Relaxed point defects in SrKSiTe3 (Cmce)

Each is one defect in a periodic cell, named by the atoms that it adds and removes. Nearby atoms may have rearranged, and its site needn't be the most stable one. Unless it was free, the lattice is the bulk crystal's, which may come from another functional.

Sr in place of one K atom (K7Si8Sr9Te24, charge +1), relaxed in r2SCAN:
48
Lattice="-12.8298 0 0 -6.4149 -7.7574 9.1657 -6.4149 7.7574 9.1657" pbc="T T T"
Te -6.48 -0.909 1.639
Sr -3.293 -0.414 2.283
Sr -9.638 -0.365 2.377
Te -12.891 -0.677 3.007
Si -6.44 -1.105 4.172
Te -4.309 2.228 4.202
Te -8.509 2.257 4.258
Te -4.313 -2.253 4.905
Te -8.56 -2.226 4.968
Si -6.409 1.069 5
K -12.796 -3.053 5.903
K -6.358 4.711 5.975
Te -12.8 0.982 6.187
Sr -16.016 0.382 6.825
Sr -9.594 0.426 6.904
Te -6.375 0.883 7.53
K -6.416 -3.026 7.731
K -12.834 4.721 7.794
Te -14.923 -2.22 8.747
Si -12.837 1.152 8.745
Si -6.441 -6.592 8.805
Te -10.728 -2.195 8.789
Te -8.512 5.549 8.849
Te -17.16 5.586 8.914
Si -12.838 -1.042 9.541
Te -14.981 2.254 9.475
Te -10.719 2.267 9.538
Te -8.549 -5.458 9.61
Si -19.271 6.757 9.633
Te -17.196 -5.434 9.676
K -12.839 -4.698 10.523
K -19.266 2.976 10.517
Te -19.298 -1.011 10.768
Sr -16.069 -0.434 11.372
Sr -9.665 -0.403 11.442
Te -12.874 -0.838 12.084
K -12.889 3.063 12.34
Sr -19.33 -4.748 12.372
Si -19.27 -1.173 13.293
Te -21.367 2.147 13.435
Te -17.139 2.125 13.387
Te -21.369 -2.371 14.034
Te -17.175 -2.403 13.976
Si -19.252 0.988 14.162
Te -12.818 1.015 15.445
Sr -16.02 0.326 16.024
Sr -22.46 0.377 16.108
Te -19.227 0.748 16.689

Sr in place of one Si atom (K8Si7Sr9Te24, charge +4), relaxed in r2SCAN:
48
Lattice="-12.8298 0 0 -6.4149 -7.7574 9.1657 -6.4149 7.7574 9.1657" pbc="T T T"
Te -6.405 -1.036 1.687
Sr -9.602 -0.506 2.405
Sr -3.214 -0.366 2.393
Te -12.824 -1.366 3.195
Te -8.532 2.325 4.04
Te -4.376 2.403 4.015
Si -6.404 -1.038 4.238
Si -6.431 1.209 4.869
Te -4.279 -2.151 5.02
Te -8.491 -2.205 5.066
Te -12.87 0.667 5.2
K -6.467 4.683 6.036
K -12.736 -3.263 6.2
Sr -9.499 0.594 6.625
Sr -16.171 0.682 6.596
Te -6.419 1.064 7.408
K -6.35 -3.052 7.809
K -12.711 4.875 7.819
Sr -12.829 0.848 8.648
Si -6.398 -6.657 8.808
Te -14.903 -2.16 8.854
Te -10.708 -2.071 8.957
Te -17.178 5.389 8.988
Te -8.581 5.487 9.004
Te -10.211 2.341 9.377
Te -15.428 2.365 9.376
Te -8.521 -5.578 9.559
Si -19.261 6.635 9.626
Te -17.121 -5.627 9.675
Si -12.838 -1.882 10.095
K -12.91 -5.245 10.417
K -19.351 2.785 10.497
Te -19.333 -0.905 10.803
Sr -16.192 -0.222 11.435
Sr -9.568 -0.154 11.618
K -19.28 -4.344 12.15
Te -12.898 -0.681 12.196
K -12.82 3.281 12.185
Si -19.25 -1.055 13.36
Te -17.143 2.306 13.427
Te -21.346 2.357 13.573
Te -17.104 -2.197 14.042
Te -21.362 -2.195 14.171
Si -19.24 1.119 14.172
Te -12.756 0.822 15.47
Sr -15.988 0.394 15.982
Sr -22.384 0.423 16.133
Te -19.16 0.788 16.696

Sr in place of one Si atom (K8Si7Sr9Te24, charge -2), loosely relaxed in r2SCAN:
48
Lattice="-12.8298 0 0 -6.4149 -7.7574 9.1657 -6.4149 7.7574 9.1657" pbc="T T T"
Te -6.474 -0.948 1.61
Sr -3.228 -0.428 2.205
Sr -9.687 -0.406 2.314
Te -12.884 -0.961 2.839
Si -6.427 -1.174 4.135
Te -4.287 2.116 4.246
Te -8.519 2.148 4.296
Te -4.301 -2.336 4.824
Te -8.544 -2.314 4.899
Si -6.405 0.972 5.004
K -6.364 4.742 5.847
K -12.797 -2.968 5.941
Te -12.784 0.879 5.975
Sr -15.902 0.259 6.937
Sr -9.687 0.284 6.989
Te -6.375 0.636 7.485
K -12.779 5.125 7.704
K -6.373 -3.037 7.775
Te -8.525 5.658 8.603
Te -17.124 5.651 8.689
Si -6.416 -6.62 8.782
Te -14.969 -2.492 8.815
Te -10.723 -2.448 8.854
Sr -12.811 1.761 8.992
Si -12.868 -1.119 9.432
Te -8.539 -5.479 9.519
Si -19.254 6.701 9.488
Te -17.145 -5.486 9.601
Te -15.771 2.202 9.617
Te -9.861 2.212 9.669
K -19.242 2.927 10.38
K -12.845 -4.644 10.634
Te -19.284 -1 10.861
Sr -16.042 -0.479 11.365
Sr -9.672 -0.463 11.435
Te -12.868 -0.903 12.111
K -19.304 -4.725 12.438
K -12.906 2.943 12.539
Si -19.253 -1.072 13.382
Te -17.167 2.235 13.4
Te -21.316 2.242 13.47
Te -17.12 -2.197 14.136
Te -21.375 -2.18 14.197
Si -19.232 1.099 14.235
Te -12.784 0.991 15.406
Sr -16.001 0.523 15.979
Sr -22.417 0.532 16.082
Te -19.192 0.924 16.778

Sr in place of one Si atom (K8Si7Sr9Te24, charge +3, atomic moments summing to 0.6 μB), relaxed in r2SCAN:
48
Lattice="-12.8298 0 0 -6.4149 -7.7574 9.1657 -6.4149 7.7574 9.1657" pbc="T T T"
Te -6.421 -1.047 1.7
Sr -9.609 -0.466 2.411
Sr -3.227 -0.368 2.367
Te -12.829 -1.313 3.168
Te -4.381 2.392 4.009
Te -8.53 2.327 4.06
Si -6.407 -1.05 4.245
Si -6.429 1.192 4.878
Te -4.269 -2.155 5.023
Te -8.505 -2.211 5.062
Te -12.857 0.667 5.225
K -6.449 4.671 6.049
K -12.743 -3.266 6.184
Sr -9.482 0.595 6.646
Sr -16.163 0.688 6.589
Te -6.404 1.058 7.412
K -6.346 -3.035 7.806
K -12.724 4.856 7.815
Sr -12.83 0.748 8.635
Si -6.391 -6.607 8.809
Te -14.91 -2.198 8.875
Te -10.73 -2.169 8.988
Te -17.185 5.438 9.012
Te -8.548 5.52 8.974
Te -15.372 2.34 9.355
Te -10.27 2.293 9.386
Te -8.527 -5.542 9.555
Si -19.262 6.705 9.583
Te -17.103 -5.581 9.658
Si -12.852 -1.932 10.13
K -12.919 -5.281 10.421
K -19.354 2.814 10.5
Te -19.321 -0.889 10.803
Sr -16.198 -0.197 11.434
Sr -9.565 -0.173 11.602
K -19.282 -4.338 12.154
Te -12.904 -0.674 12.201
K -12.814 3.287 12.158
Si -19.252 -1.051 13.357
Te -17.138 2.317 13.44
Te -21.354 2.34 13.573
Te -17.1 -2.191 14.043
Te -21.369 -2.196 14.151
Si -19.235 1.119 14.177
Te -12.751 0.866 15.465
Sr -15.987 0.412 15.993
Sr -22.384 0.391 16.137
Te -19.164 0.779 16.694

Sr in place of one Si atom (K8Si7Sr9Te24, charge -1, atomic moments summing to 0.5 μB), relaxed in r2SCAN:
48
Lattice="-12.8298 0 0 -6.4149 -7.7574 9.1657 -6.4149 7.7574 9.1657" pbc="T T T"
Te -6.541 -1.032 1.642
Sr -3.285 -0.443 2.123
Sr -9.738 -0.4 2.374
Te -12.953 -0.889 2.811
Te -4.297 2.187 4.121
Si -6.445 -1.112 4.176
Te -8.518 2.238 4.253
Te -4.292 -2.229 4.872
Te -8.57 -2.199 5.025
Si -6.402 1.067 4.959
K -12.735 -2.892 5.901
K -6.295 4.744 5.883
Te -12.736 0.875 6.064
Sr -15.92 0.444 6.808
Sr -9.611 0.493 6.985
Te -6.332 0.818 7.457
K -12.624 4.759 7.696
K -6.344 -3.005 7.772
Te -8.517 5.657 8.551
Si -6.408 -6.601 8.703
Te -15.004 -2.506 8.807
Te -17.137 5.643 8.752
Te -10.666 -2.453 8.953
Sr -12.818 1.294 9.174
Te -8.539 -5.478 9.44
Si -19.273 6.733 9.457
Te -17.156 -5.497 9.605
Te -15.683 2.252 9.581
Si -12.87 -1.601 9.673
Te -9.999 2.314 9.741
K -19.277 2.994 10.416
K -12.905 -5.028 10.523
Te -19.339 -0.943 10.816
Sr -16.164 -0.383 11.353
Sr -9.624 -0.325 11.565
Te -12.921 -0.85 12.098
K -19.357 -4.776 12.427
K -12.981 3.176 12.433
Si -19.253 -1.081 13.349
Te -17.17 2.253 13.4
Te -21.308 2.274 13.575
Te -17.107 -2.222 14.028
Te -21.353 -2.203 14.196
Si -19.218 1.073 14.241
Te -12.715 1.061 15.327
Sr -15.944 0.485 15.904
Sr -22.374 0.466 16.141
Te -19.126 0.733 16.764

Si in place of one K atom (K7Si9Sr8Te24, charge +1), loosely relaxed in r2SCAN:
48
Lattice="-12.8298 0 0 -6.4149 -7.7574 9.1657 -6.4149 7.7574 9.1657" pbc="T T T"
Te -6.515 -1.024 1.648
Sr -3.373 -0.46 2.261
Sr -9.603 -0.446 2.473
Si -12.906 2.197 2.605
Te -12.923 -0.582 2.927
Te -4.288 2.211 4.125
Si -6.434 -1.113 4.2
Te -8.546 2.226 4.264
Te -4.302 -2.247 4.934
Si -6.4 1.089 4.952
Te -8.522 -2.246 5.074
K -6.318 4.642 5.946
K -12.752 -3.046 6.077
Te -12.74 0.913 6.23
Sr -15.96 0.423 6.786
Sr -9.564 0.415 6.981
Te -6.324 0.975 7.485
K -12.78 4.537 7.523
K -6.324 -2.86 7.879
Si -6.407 -6.61 8.71
Te -14.949 -2.204 8.791
Si -12.818 1.086 8.762
Te -8.508 5.566 8.799
Te -10.717 -2.217 8.93
Te -17.141 5.57 8.937
Te -14.947 2.267 9.435
Si -19.259 6.739 9.549
Si -12.85 -1.071 9.64
Te -10.724 2.266 9.555
Te -8.376 -5.433 9.789
Te -17.323 -5.438 9.902
K -19.323 2.944 10.531
K -12.901 -4.687 10.552
Te -19.34 -0.735 10.764
Sr -16.109 -0.329 11.357
Sr -9.692 -0.318 11.541
Te -12.921 -0.84 12.171
K -12.913 3.124 12.275
Si -19.274 -1.093 13.276
Te -17.144 2.263 13.393
Te -21.344 2.281 13.527
Te -17.14 -2.272 13.92
Te -21.387 -2.232 14.061
Si -19.229 1.059 14.178
Te -12.75 1.128 15.402
Sr -16.016 0.252 15.831
Sr -22.348 0.287 16.032
Te -19.152 0.816 16.727

Si in place of one K atom (K7Si9Sr8Te24, charge -1), loosely relaxed in r2SCAN:
48
Lattice="-12.8298 0 0 -6.4149 -7.7574 9.1657 -6.4149 7.7574 9.1657" pbc="T T T"
Te -6.67 -0.959 1.67
Sr -3.363 -0.458 2.038
Sr -9.846 -0.319 2.593
Te -13.072 -1.063 2.965
Te -4.28 2.088 4.052
Si -6.46 -1.147 4.191
Te -8.448 2.215 4.46
Te -4.318 -2.352 4.76
Si -6.326 1.01 5.044
Te -8.554 -2.236 5.125
K -6.189 4.763 5.895
K -12.533 -3.09 5.981
Te -12.579 0.919 6.151
Sr -15.826 0.31 6.564
Sr -9.441 0.386 7.127
K -12.77 4.614 7.356
Te -6.145 0.802 7.586
K -6.248 -3.14 7.791
Te -14.88 -2.238 8.642
Te -8.47 5.533 8.613
Si -12.779 1.101 8.665
Si -6.394 -6.641 8.846
Te -10.694 -2.218 9.04
Te -17.091 5.57 9.03
Te -14.953 2.254 9.223
Te -8.573 -5.544 9.42
Si -12.851 -1.033 9.572
Te -10.75 2.298 9.603
Si -19.268 6.669 9.607
Te -17.183 -5.496 9.802
K -12.984 -4.757 10.563
K -19.423 3.163 10.591
Te -19.59 -1.116 10.851
Sr -16.227 -0.349 11.136
Sr -9.867 -0.244 11.722
Te -13.091 -0.746 12.073
K -13.137 3.088 12.259
Si -20.359 -3.058 12.783
Te -17.143 2.16 13.238
Si -18.902 -1.35 13.37
Te -21.237 2.175 13.579
Te -16.608 -2.143 13.89
Si -19.146 0.87 14.144
Te -22.152 -2.06 14.379
Te -12.599 1.01 15.462
Sr -15.8 0.461 15.843
Sr -22.301 0.544 16.363
Te -18.993 0.695 16.689

Si in place of one K atom (K7Si9Sr8Te24, charge -3), loosely relaxed in r2SCAN:
48
Lattice="-12.8298 0 0 -6.4149 -7.7574 9.1657 -6.4149 7.7574 9.1657" pbc="T T T"
Te -6.551 -0.997 1.649
Sr -3.291 -0.468 2.197
Sr -9.776 -0.31 2.449
Te -12.991 -0.955 3.083
Te -4.22 2.124 4.04
Si -6.443 -1.088 4.177
Te -8.475 2.261 4.216
Si -6.348 1.112 4.914
Te -4.331 -2.25 4.951
Te -8.541 -2.203 5.046
K -6.387 4.779 5.934
K -12.715 -3.178 5.962
Te -12.671 0.912 6.19
Sr -15.913 0.435 6.768
Sr -9.489 0.451 6.969
K -12.911 4.481 6.991
Te -6.264 1.079 7.443
K -6.473 -3.034 7.986
Te -14.845 -2.206 8.745
Si -12.712 1.101 8.719
Te -10.644 -2.226 8.807
Te -8.514 5.485 8.805
Si -6.486 -6.672 8.855
Te -17.154 5.599 9.028
Te -14.83 2.282 9.424
Te -8.653 -5.59 9.493
Si -12.739 -1.055 9.56
Te -10.622 2.201 9.576
Te -17.255 -5.48 9.705
Si -19.302 6.669 9.716
K -12.761 -4.761 10.466
Te -19.006 -0.578 10.535
K -19.219 3.058 10.598
Sr -15.942 -0.323 11.414
Sr -9.44 -0.633 11.696
Te -12.753 -0.858 12.079
K -12.773 3.014 12.354
Si -20.76 -3.067 12.862
Si -19.175 -1.413 12.991
Te -21.294 2.13 13.449
Te -17.157 2.156 13.405
Te -16.798 -2.121 13.965
Si -19.225 0.742 14.049
Te -22.289 -2.197 14.775
Te -12.791 0.952 15.475
Sr -15.983 0.353 15.977
Sr -22.428 0.589 16.224
Te -19.173 0.64 16.636

Si in place of one K atom (K7Si9Sr8Te24, charge -2, atomic moments summing to 0.3 μB), relaxed in r2SCAN:
48
Lattice="-12.8298 0 0 -6.4149 -7.7574 9.1657 -6.4149 7.7574 9.1657" pbc="T T T"
Te -6.708 -1.009 1.654
Sr -3.412 -0.48 2.018
Sr -9.891 -0.321 2.625
Te -13.14 -1.02 3.028
Te -4.28 2.119 3.898
Si -6.467 -1.109 4.173
Te -8.499 2.243 4.356
Te -4.323 -2.282 4.81
Si -6.339 1.09 4.913
Te -8.522 -2.22 5.155
K -6.275 4.702 5.938
K -12.577 -3.141 6.002
Te -12.505 0.877 6.182
Sr -15.789 0.412 6.534
Sr -9.363 0.397 7.138
K -12.77 4.529 7.176
Te -6.098 1.044 7.43
K -6.287 -3.045 7.947
Te -14.857 -2.189 8.657
Si -12.691 1.076 8.701
Te -8.501 5.493 8.659
Si -6.449 -6.663 8.847
Te -10.664 -2.271 8.98
Te -17.143 5.575 9.143
Te -14.843 2.27 9.259
Te -8.634 -5.58 9.391
Si -12.781 -1.062 9.589
Te -10.64 2.192 9.658
Si -19.323 6.667 9.669
Te -17.253 -5.497 9.818
K -12.998 -4.791 10.474
Te -19.225 -0.542 10.572
K -19.356 3.109 10.641
Sr -16.07 -0.285 11.228
Sr -9.592 -0.547 11.786
Te -12.923 -0.807 12.101
K -12.97 3.059 12.302
Si -20.672 -3.054 12.93
Si -19.107 -1.303 13.039
Te -17.147 2.176 13.332
Te -21.298 2.153 13.575
Te -16.829 -2.162 13.803
Si -19.196 0.821 14.094
Te -22.229 -2.193 14.771
Te -12.646 0.961 15.474
Sr -15.86 0.361 15.835
Sr -22.335 0.569 16.388
Te -19.039 0.623 16.652

Si in place of one Sr atom (K8Si9Sr7Te24, charge +2), loosely relaxed in r2SCAN:
48
Lattice="-12.8298 0 0 -6.4149 -7.7574 9.1657 -6.4149 7.7574 9.1657" pbc="T T T"
Te -6.435 -0.785 1.413
Sr -3.268 -0.421 2.278
Si -9.982 -0.183 2.479
Te -12.539 -0.645 3.101
Si -6.591 -1.112 3.873
Te -8.878 1.901 3.908
Te -8.959 -2.014 4.234
Te -4.541 2.21 4.177
Si -6.643 0.991 4.849
Te -4.592 -2.285 4.857
K -6.356 4.77 5.908
K -12.797 -3.101 6.026
Te -13.039 0.926 6.21
Sr -9.896 0.334 6.835
Sr -16.24 0.36 6.874
Te -6.698 0.863 7.366
K -12.831 4.665 7.755
K -6.464 -2.999 7.883
Si -12.953 1.097 8.739
Si -6.261 -6.678 8.841
Te -15.015 -2.228 8.755
Te -10.755 -2.236 8.854
Te -8.192 5.427 8.983
Te -8.413 -5.591 9.543
Te -15.08 2.216 9.489
Te -10.809 2.236 9.468
Si -12.898 -1.08 9.559
Te -16.621 5.83 9.578
Si -19.023 6.701 9.755
Te -16.977 -5.711 9.856
K -12.954 -4.708 10.448
K -19.111 2.841 10.561
Te -19.281 -0.913 10.849
Sr -16.069 -0.436 11.437
Sr -9.657 -0.328 11.501
Te -12.88 -0.888 12.099
K -12.96 2.928 12.308
K -19.276 -4.628 12.461
Si -19.216 -1.074 13.391
Te -17.009 2.205 13.374
Te -21.27 2.272 13.451
Te -17.086 -2.245 14.138
Te -21.361 -2.193 14.158
Si -19.135 1.115 14.17
Te -12.57 0.853 15.5
Sr -15.856 0.349 15.998
Sr -22.172 0.44 16.183
Te -19.011 0.978 16.69

Si in place of one Sr atom (K8Si9Sr7Te24, charge +4), loosely relaxed in r2SCAN:
48
Lattice="-12.8298 0 0 -6.4149 -7.7574 9.1657 -6.4149 7.7574 9.1657" pbc="T T T"
Te -6.864 -0.667 1.497
Sr -3.449 -0.202 2.235
Si -9.413 -0.167 2.459
Te -12.212 -0.822 3.43
Si -6.554 -1.052 3.999
Te -8.762 1.999 3.973
Te -4.495 2.306 4.224
Te -8.845 -2.035 4.405
Te -4.501 -2.296 4.665
Si -6.571 1.084 4.921
Te -13.107 0.953 5.882
K -6.404 4.819 5.945
K -12.826 -3.268 6.063
Sr -9.884 0.362 6.744
Sr -16.258 0.269 6.79
Te -6.669 0.788 7.415
K -6.595 -2.959 7.718
K -12.767 4.795 7.7
Si -12.922 1.049 8.611
Te -15.016 -2.265 8.696
Te -10.74 -2.231 8.732
Si -18.996 -6.71 8.948
Te -8.361 5.5 9.189
Te -15.022 2.24 9.25
Te -10.826 2.243 9.3
Si -12.891 -1.128 9.448
Te -8.27 -5.519 9.615
Te -16.736 -5.95 9.875
Si -19.221 6.749 9.995
Te -17.024 5.526 10.23
K -12.902 -4.584 10.483
K -19.296 2.669 10.503
Te -19.239 -1.008 10.812
Sr -16.052 -0.44 11.38
Sr -9.615 -0.415 11.42
Te -12.852 -0.847 11.985
K -12.952 2.889 12.227
K -19.081 -4.472 12.344
Te -16.997 2.226 13.299
Si -19.177 -1.089 13.359
Te -21.264 2.243 13.356
Te -21.322 -2.202 14.136
Te -17.011 -2.189 14.122
Si -19.109 1.11 14.101
Te -12.547 0.768 15.611
Sr -15.857 0.44 15.966
Sr -22.137 0.487 15.991
Te -19.014 0.996 16.656

Si in place of one Sr atom (K8Si9Sr7Te24, charge -2), loosely relaxed in r2SCAN:
48
Lattice="-12.8298 0 0 -6.4149 -7.7574 9.1657 -6.4149 7.7574 9.1657" pbc="T T T"
Te -6.234 -0.833 1.625
Si -10.18 -0.388 2.019
Sr -2.915 -0.573 2.185
Te -12.336 -0.374 3.425
Si -6.373 -1.035 4.113
Te -4.218 2.211 4.207
Te -8.431 2.4 4.312
Te -4.214 -2.148 4.93
Te -8.38 -2.283 4.975
Si -6.382 1.132 4.969
K -12.835 -2.952 5.89
K -6.232 4.724 5.967
Te -12.838 1.156 6.425
Sr -9.666 0.329 6.638
Sr -16.031 0.467 6.86
Te -6.409 0.846 7.51
K -6.326 -3.156 7.752
K -12.495 4.761 7.895
Te -8.77 5.509 8.236
Si -6.527 -6.952 8.81
Te -14.998 -2.212 8.771
Te -10.8 -2.234 8.826
Si -12.886 1.141 8.917
Te -17.229 5.562 9.056
Te -8.545 -5.554 9.471
Si -12.9 -1.081 9.615
Te -17.192 -5.849 9.688
Te -10.693 2.124 9.668
Te -14.998 2.296 9.65
Si -19.585 6.378 9.745
K -19.559 3.022 10.385
K -12.868 -4.871 10.549
Te -19.403 -0.873 10.747
Sr -16.153 -0.348 11.375
Sr -9.74 -0.459 11.547
Te -12.96 -0.948 12.145
K -19.274 -4.691 12.39
K -12.803 3.12 12.425
Si -19.322 -1.063 13.285
Te -17.26 2.293 13.263
Te -21.469 2.214 13.483
Te -17.187 -2.181 13.966
Si -19.307 1.104 14.128
Te -21.374 -2.253 14.169
Te -12.726 0.893 15.42
Sr -15.995 0.48 15.887
Sr -22.407 0.276 16.199
Te -19.197 0.897 16.649

Si in place of one Sr atom (K8Si9Sr7Te24, charge -4), relaxed in r2SCAN:
48
Lattice="-12.8298 0 0 -6.4149 -7.7574 9.1657 -6.4149 7.7574 9.1657" pbc="T T T"
Te -6.542 -0.82 1.816
Sr -3.245 -0.452 2.243
Si -9.614 0.052 2.3
Te -12.819 -0.837 2.766
Te -9.425 1.818 4.179
Te -3.849 2.115 4.23
Si -6.385 -0.861 4.37
Te -4.257 -2.207 4.971
Si -6.335 1.456 4.959
Te -8.329 -2.262 5.23
K -12.837 -2.92 5.827
K -6.544 4.559 5.921
Te -12.806 0.84 6.312
Sr -16.076 0.426 6.84
Sr -9.551 0.24 6.963
Te -6.358 1.025 7.582
K -6.212 -3.183 7.853
K -12.682 4.811 7.883
Te -17.328 5.491 8.591
Te -8.594 5.547 8.712
Si -6.498 -6.316 8.756
Te -15.001 -2.185 8.774
Si -12.843 1.05 8.809
Te -10.805 -2.323 8.9
Te -8.978 -5.645 9.416
Si -19.298 6.892 9.381
Te -14.915 2.303 9.531
Te -16.202 -5.896 9.627
Si -12.887 -1.121 9.621
Te -10.716 2.165 9.621
K -19.282 3.243 10.487
Te -19.295 -0.872 10.74
K -13.028 -4.94 10.822
Sr -16.083 -0.305 11.378
Sr -9.672 -0.469 11.519
K -19.065 -5.004 12.125
Te -12.915 -0.935 12.151
K -12.884 3.241 12.44
Si -19.212 -1.11 13.268
Te -17.157 2.283 13.323
Te -21.357 2.178 13.382
Te -17.071 -2.21 13.974
Te -21.26 -2.324 14.071
Si -19.219 1.047 14.114
Te -12.798 0.977 15.307
Sr -22.456 0.232 16.048
Sr -15.935 0.393 15.964
Te -19.178 0.811 16.61

Si in place of one Sr atom (K8Si9Sr7Te24, charge +3, atomic moments summing to 0.6 μB), loosely relaxed in r2SCAN:
48
Lattice="-12.8298 0 0 -6.4149 -7.7574 9.1657 -6.4149 7.7574 9.1657" pbc="T T T"
Te -6.441 -0.799 1.362
Sr -3.268 -0.42 2.254
Si -9.998 -0.153 2.483
Te -12.536 -0.641 3.143
Si -6.583 -1.08 3.849
Te -8.866 1.909 3.898
Te -8.937 -1.996 4.192
Te -4.527 2.204 4.154
Te -4.603 -2.292 4.805
Si -6.632 1.011 4.843
K -6.292 4.775 5.92
K -12.807 -3.096 6.022
Te -13.076 1 6.234
Sr -9.905 0.351 6.824
Sr -16.268 0.335 6.853
Te -6.702 0.858 7.361
K -12.818 4.65 7.749
K -6.492 -3.007 7.87
Te -15.019 -2.232 8.733
Te -10.759 -2.228 8.835
Si -12.945 1.089 8.78
Si -6.268 -6.672 8.863
Te -8.188 5.425 8.989
Te -8.428 -5.587 9.536
Te -15.088 2.21 9.504
Te -10.807 2.237 9.487
Si -12.903 -1.099 9.557
Te -16.641 5.827 9.612
Si -19.037 6.709 9.777
Te -16.981 -5.7 9.877
K -12.958 -4.676 10.465
K -19.131 2.83 10.542
Te -19.286 -0.918 10.848
Sr -16.074 -0.517 11.435
Sr -9.665 -0.355 11.505
Te -12.89 -0.899 12.099
K -12.943 2.892 12.348
K -19.311 -4.608 12.442
Si -19.218 -1.103 13.389
Te -17.007 2.187 13.375
Te -21.273 2.273 13.454
Si -19.149 1.093 14.132
Te -17.093 -2.26 14.151
Te -21.369 -2.175 14.19
Te -12.542 0.856 15.521
Sr -15.799 0.3 16.008
Sr -22.154 0.457 16.217
Te -18.944 1.059 16.675

Si in place of one Sr atom (K8Si9Sr7Te24, charge +1, atomic moments summing to 0.6 μB), relaxed in r2SCAN:
48
Lattice="-12.8298 0 0 -6.4149 -7.7574 9.1657 -6.4149 7.7574 9.1657" pbc="T T T"
Te -6.558 -0.755 1.49
Sr -3.292 -0.405 2.274
Si -9.804 -0.293 2.372
Te -12.507 -0.689 3.049
Si -6.592 -1.077 3.971
Te -8.785 1.999 4.011
Te -4.48 2.208 4.206
Te -8.883 -2.09 4.38
Te -4.546 -2.266 4.848
Si -6.608 1.04 4.911
K -12.783 -3.073 5.999
K -6.312 4.735 5.976
Te -13.009 0.895 6.217
Sr -9.84 0.347 6.797
Sr -16.21 0.352 6.878
Te -6.647 0.851 7.44
K -12.856 4.705 7.79
K -6.444 -3.026 7.859
Si -12.927 1.084 8.745
Si -6.279 -6.667 8.816
Te -14.999 -2.24 8.78
Te -10.745 -2.225 8.852
Te -8.29 5.478 8.96
Te -16.775 5.701 9.323
Te -8.437 -5.577 9.532
Te -15.054 2.201 9.502
Te -10.799 2.237 9.479
Si -12.885 -1.089 9.574
Te -16.984 -5.675 9.749
Si -19.061 6.71 9.713
K -12.948 -4.718 10.493
K -19.136 2.938 10.574
Te -19.288 -0.896 10.83
Sr -16.073 -0.44 11.44
Sr -9.662 -0.33 11.498
Te -12.882 -0.899 12.114
K -12.971 2.973 12.319
K -19.254 -4.675 12.438
Si -19.237 -1.076 13.37
Te -17.044 2.199 13.372
Te -21.291 2.269 13.455
Te -21.372 -2.189 14.146
Te -17.116 -2.24 14.118
Si -19.168 1.105 14.168
Te -12.618 0.883 15.46
Sr -15.881 0.348 16.001
Sr -22.239 0.423 16.182
Te -19.052 0.953 16.693

Si in place of one Sr atom (K8Si9Sr7Te24, charge -1, atomic moments summing to 0.5 μB), relaxed in r2SCAN:
48
Lattice="-12.8298 0 0 -6.4149 -7.7574 9.1657 -6.4149 7.7574 9.1657" pbc="T T T"
Te -6.653 -0.709 1.666
Si -10.104 -0.456 2
Sr -3.36 -0.333 2.153
Te -12.842 -0.867 2.894
Si -6.54 -1.002 4.168
Te -4.328 2.271 4.202
Te -8.529 2.419 4.474
Te -4.348 -2.151 4.808
Si -6.451 1.157 5.046
Te -8.508 -2.265 5.071
K -12.703 -2.997 5.91
K -6.35 4.741 6.105
Te -12.763 0.804 6.209
Sr -16.006 0.392 6.752
Sr -9.555 0.336 6.891
Te -6.322 0.928 7.587
K -6.316 -3.044 7.767
K -12.658 4.842 7.922
Te -14.994 -2.25 8.724
Si -12.832 1.015 8.738
Te -8.84 5.598 8.7
Si -6.403 -6.861 8.773
Te -10.742 -2.302 8.91
Te -16.77 5.659 9.078
Te -8.437 -5.522 9.437
Te -14.932 2.214 9.423
Si -19.345 6.434 9.544
Si -12.876 -1.149 9.583
Te -10.739 2.144 9.572
Te -17.09 -5.858 9.767
K -19.405 3.14 10.534
K -13.096 -4.754 10.643
Te -19.362 -0.884 10.791
Sr -16.127 -0.37 11.322
Sr -9.718 -0.421 11.563
Te -12.958 -0.933 12.111
K -12.948 3.129 12.358
K -19.258 -4.785 12.453
Si -19.263 -1.068 13.322
Te -17.136 2.251 13.266
Te -21.376 2.239 13.47
Te -17.126 -2.2 14
Si -19.219 1.112 14.137
Te -21.331 -2.242 14.173
Te -12.645 0.842 15.398
Sr -15.934 0.446 15.901
Sr -22.287 0.363 16.177
Te -19.096 0.969 16.668

Si in place of one Sr atom (K8Si9Sr7Te24, charge -3, atomic moments summing to 0.5 μB), loosely relaxed in r2SCAN:
48
Lattice="-12.8298 0 0 -6.4149 -7.7574 9.1657 -6.4149 7.7574 9.1657" pbc="T T T"
Te -6.598 -0.885 1.821
Sr -3.278 -0.372 2.226
Si -9.449 0.028 2.226
Te -12.884 -0.739 2.849
Te -8.902 1.887 4.168
Te -4.224 2.238 4.181
Si -6.463 -1 4.362
Te -4.264 -2.153 4.954
Si -6.475 1.244 5.095
Te -8.386 -2.356 5.244
K -12.856 -2.889 5.806
K -6.505 4.58 5.944
Te -12.789 0.941 6.262
Sr -16.061 0.536 6.798
Sr -9.585 0.223 6.948
Te -6.398 0.911 7.682
K -12.636 4.765 7.807
K -6.183 -3.138 7.854
Te -15.031 -2.101 8.716
Si -6.483 -6.279 8.797
Si -12.853 1.116 8.779
Te -17.334 5.509 8.752
Te -8.571 5.568 8.76
Te -10.86 -2.291 8.879
Te -8.989 -5.594 9.419
Te -14.93 2.363 9.496
Si -19.31 6.943 9.47
Si -12.922 -1.054 9.601
Te -10.705 2.177 9.598
Te -16.152 -5.884 9.67
K -12.888 -4.937 10.504
K -19.34 3.246 10.558
Te -19.306 -0.946 10.746
Sr -16.113 -0.275 11.353
Sr -9.683 -0.489 11.521
K -18.949 -4.894 12.022
Te -12.948 -0.86 12.134
K -12.858 3.145 12.441
Si -19.221 -1.186 13.268
Te -21.367 2.12 13.45
Te -17.19 2.252 13.363
Te -17.049 -2.26 13.941
Te -21.279 -2.405 14.058
Si -19.226 0.97 14.137
Te -12.766 0.984 15.351
Sr -15.908 0.377 15.974
Sr -22.458 0.157 16.088
Te -19.169 0.7 16.631
